Relaxed crystal structures

ZrMo2O6 (P-31m), relaxed in r2SCAN:
{"group": "P-31m", "cell": {"a": 4.921, "c": 4.979}, "sites": [["Zr", "1a", 0, 0, 0], ["Mo", "2d", "1/3", "2/3", 0.5], ["O", "6k", 0.3317, 0, 0.2623]]}

ZrMo2O6 (P42/mnm), relaxed in r2SCAN:
{"group": "P4_2/mnm", "cell": {"a": 4.742, "c": 9.523}, "sites": [["Zr", "2a", 0, 0, 0], ["Mo", "4e", 0, 0, 0.3317], ["O", "4f", 0.3118, 0.3118, 0], ["O", "8j", 0.2986, 0.2986, 0.3296]]}

ZrMo2O6 (Pbcn), relaxed in r2SCAN:
{"group": "Pbcn", "cell": {"a": 4.84, "b": 5.705, "c": 14.953}, "sites": [["Zr", "4c", 0, 0.5748, 0.25], ["Mo", "8d", 0.9921, 0.9003, 0.0732], ["O", "8d", 0.2539, 0.6579, 0.032], ["O", "8d", 0.7309, 0.1292, 0.1298], ["O", "8d", 0.291, 0.3735, 0.1907]]}

ZrMo2O6 (P21/c), relaxed in r2SCAN:
{"group": "P2_1/c", "cell": {"a": 14.876, "b": 4.89, "c": 5.67, "beta": 90.24}, "sites": [["Zr", "4e", 0.4124, 0.0065, 0.6864], ["Mo", "4e", 0.0864, 0.0097, 0.1532], ["Mo", "4e", 0.2336, 0.9923, 0.3545], ["O", "4e", 0.0344, 0.2042, 0.8584], ["O", "4e", 0.1261, 0.7716, 0.421], ["O", "4e", 0.195, 0.2332, 0.0848], ["O", "4e", 0.2905, 0.7792, 0.6342], ["O", "4e", 0.3532, 0.1938, 0.376], ["O", "4e", 0.4746, 0.7366, 0.9077]]}

ZrMo2O6 (Pnnm), relaxed in r2SCAN:
{"group": "Pnnm", "cell": {"a": 15.007, "b": 4.719, "c": 8.667}, "sites": [["Zr", "2a", 0, 0, 0], ["Zr", "4f", 0, 0.5, 0.3281], ["Mo", "8h", 0.1797, 0.5079, 0.1467], ["Mo", "4g", 0.3284, 0.5247, 0], ["O", "4g", 0.1166, 0.2592, 0], ["O", "8h", 0.1196, 0.2653, 0.33], ["O", "8h", 0.0639, 0.7359, 0.1572], ["O", "4g", 0.0548, 0.7495, 0.5], ["O", "4g", 0.2262, 0.8028, 0], ["O", "8h", 0.2838, 0.2715, 0.1748]]}

ZrMo2O6 (P21/c), relaxed in r2SCAN:
{"group": "P2_1/c", "cell": {"a": 5.068, "b": 14.497, "c": 5.646, "beta": 85.11}, "sites": [["Zr", "4e", 0.2305, -0.0008, 0.1717], ["Mo", "4e", 0.7548, 0.1651, 0.3818], ["Mo", "4e", 0.3192, 0.171, 0.6322], ["O", "4e", 0.4495, 0.0812, 0.3798], ["O", "4e", 0.9645, 0.0961, 0.6113], ["O", "4e", 0.9049, 0.0759, 0.1213], ["O", "4e", 0.4211, 0.0826, 0.8771], ["O", "4e", 0.6361, 0.252, 0.6509], ["O", "4e", 0.1437, 0.2366, 0.3755]]}

ZrMo2O6 (P21/c), relaxed in r2SCAN:
{"group": "P2_1/c", "cell": {"a": 29.649, "b": 4.91, "c": 5.649, "beta": 90.27}, "sites": [["Zr", "4e", 0.3674, 0.006, 0.2038], ["Zr", "4e", 0.4547, 0.9902, 0.8172], ["Mo", "4e", 0.0434, 0.0078, 0.1549], ["Mo", "4e", 0.1173, 0.9919, 0.3564], ["Mo", "4e", 0.2041, 0.0095, 0.6648], ["Mo", "4e", 0.2779, 0.9924, 0.8677], ["O", "4e", 0.0178, 0.1976, 0.8543], ["O", "4e", 0.0622, 0.7816, 0.4327], ["O", "4e", 0.0984, 0.2187, 0.0793], ["O", "4e", 0.1431, 0.8004, 0.6558], ["O", "4e", 0.1782, 0.2002, 0.3671], ["O", "4e", 0.2237, 0.774, 0.935], ["O", "4e", 0.2587, 0.2314, 0.5962], ["O", "4e", 0.3062, 0.7798, 0.1481], ["O", "4e", 0.3382, 0.1894, 0.8887], ["O", "4e", 0.3995, 0.7464, 0.4319], ["O", "4e", 0.424, 0.274, 0.6072], ["O", "4e", 0.4883, 0.7774, 0.1084]]}

ZrMo2O6 (P21/c), relaxed in r2SCAN:
{"group": "P2_1/c", "cell": {"a": 29.429, "b": 5.003, "c": 5.511, "beta": 92.07}, "sites": [["Zr", "4e", 0.3724, 0.0294, 0.2825], ["Zr", "4e", 0.4526, 0.9653, 0.8221], ["Mo", "4e", 0.0438, 0.0078, 0.1649], ["Mo", "4e", 0.1182, 0.9918, 0.3844], ["Mo", "4e", 0.2056, 0.0095, 0.7132], ["Mo", "4e", 0.2799, 0.9889, 0.9332], ["O", "4e", 0.0183, 0.1907, 0.8523], ["O", "4e", 0.0623, 0.7882, 0.4537], ["O", "4e", 0.0996, 0.2118, 0.0961], ["O", "4e", 0.1437, 0.8083, 0.6965], ["O", "4e", 0.1802, 0.1916, 0.4021], ["O", "4e", 0.2247, 0.7832, -0.0023], ["O", "4e", 0.2615, 0.2189, 0.6478], ["O", "4e", 0.3093, 0.8012, 0.2361], ["O", "4e", 0.3404, 0.1726, 0.9482], ["O", "4e", 0.4039, 0.76, 0.5265], ["O", "4e", 0.4222, 0.2564, 0.5938], ["O", "4e", 0.49, 0.7977, 0.1318]]}

ZrMo2O6 (P21/c), relaxed in r2SCAN:
{"group": "P2_1/c", "cell": {"a": 30.036, "b": 4.87, "c": 5.702, "beta": 87.07}, "sites": [["Zr", "4e", 0.3634, 0.0016, 0.0699], ["Zr", "4e", 0.4544, -0.0009, 0.3563], ["Mo", "4e", 0.0429, 0.0078, 0.1415], ["Mo", "4e", 0.116, 0.9918, 0.3197], ["Mo", "4e", 0.2017, 0.0092, 0.602], ["Mo", "4e", 0.2745, 0.9919, 0.7822], ["O", "4e", 0.0175, 0.1995, 0.8505], ["O", "4e", 0.0615, 0.7802, 0.4119], ["O", "4e", 0.0973, 0.2198, 0.0498], ["O", "4e", 0.1414, 0.8, 0.6105], ["O", "4e", 0.1763, 0.1997, 0.3119], ["O", "4e", 0.2207, 0.7782, 0.8693], ["O", "4e", 0.2563, 0.2243, 0.5123], ["O", "4e", 0.3009, 0.7902, 0.0644], ["O", "4e", 0.3362, 0.1815, 0.7751], ["O", "4e", 0.3914, 0.8109, 0.3553], ["O", "4e", 0.4265, 0.1881, 0.0678], ["O", "4e", 0.4824, 0.8102, 0.6431]]}

ZrO2 (Pbcn), no spin, relaxed in r2SCAN:
{"group": "Pbcn", "cell": {"a": 4.993, "b": 5.718, "c": 5.23}, "sites": [["Zr", "4c", 0, 0.188, 0.25], ["O", "8d", 0.274, 0.3983, 0.4277]]}

ZrMo2O6 (P21/c), relaxed in r2SCAN+rVV10:
{"group": "P2_1/c", "cell": {"a": 29.35, "b": 5.002, "c": 5.488, "beta": 92.02}, "sites": [["Zr", "4e", 0.3727, 0.0302, 0.2864], ["Zr", "4e", 0.4525, 0.9649, 0.8229], ["Mo", "4e", 0.0437, 0.008, 0.1657], ["Mo", "4e", 0.1182, 0.9917, 0.3859], ["Mo", "4e", 0.2056, 0.0096, 0.7162], ["Mo", "4e", 0.28, 0.9887, 0.9369], ["O", "4e", 0.0186, 0.1882, 0.8505], ["O", "4e", 0.062, 0.7906, 0.4569], ["O", "4e", 0.0999, 0.2095, 0.0952], ["O", "4e", 0.1435, 0.8107, 0.7005], ["O", "4e", 0.1804, 0.1893, 0.4027], ["O", "4e", 0.2245, 0.7854, 1.0031], ["O", "4e", 0.2618, 0.2168, 0.6493], ["O", "4e", 0.3094, 0.8039, 0.2423], ["O", "4e", 0.3406, 0.1704, 0.9501], ["O", "4e", 0.4039, 0.7596, 0.5314], ["O", "4e", 0.4222, 0.2548, 0.5916], ["O", "4e", 0.4902, 0.7973, 0.132]]}
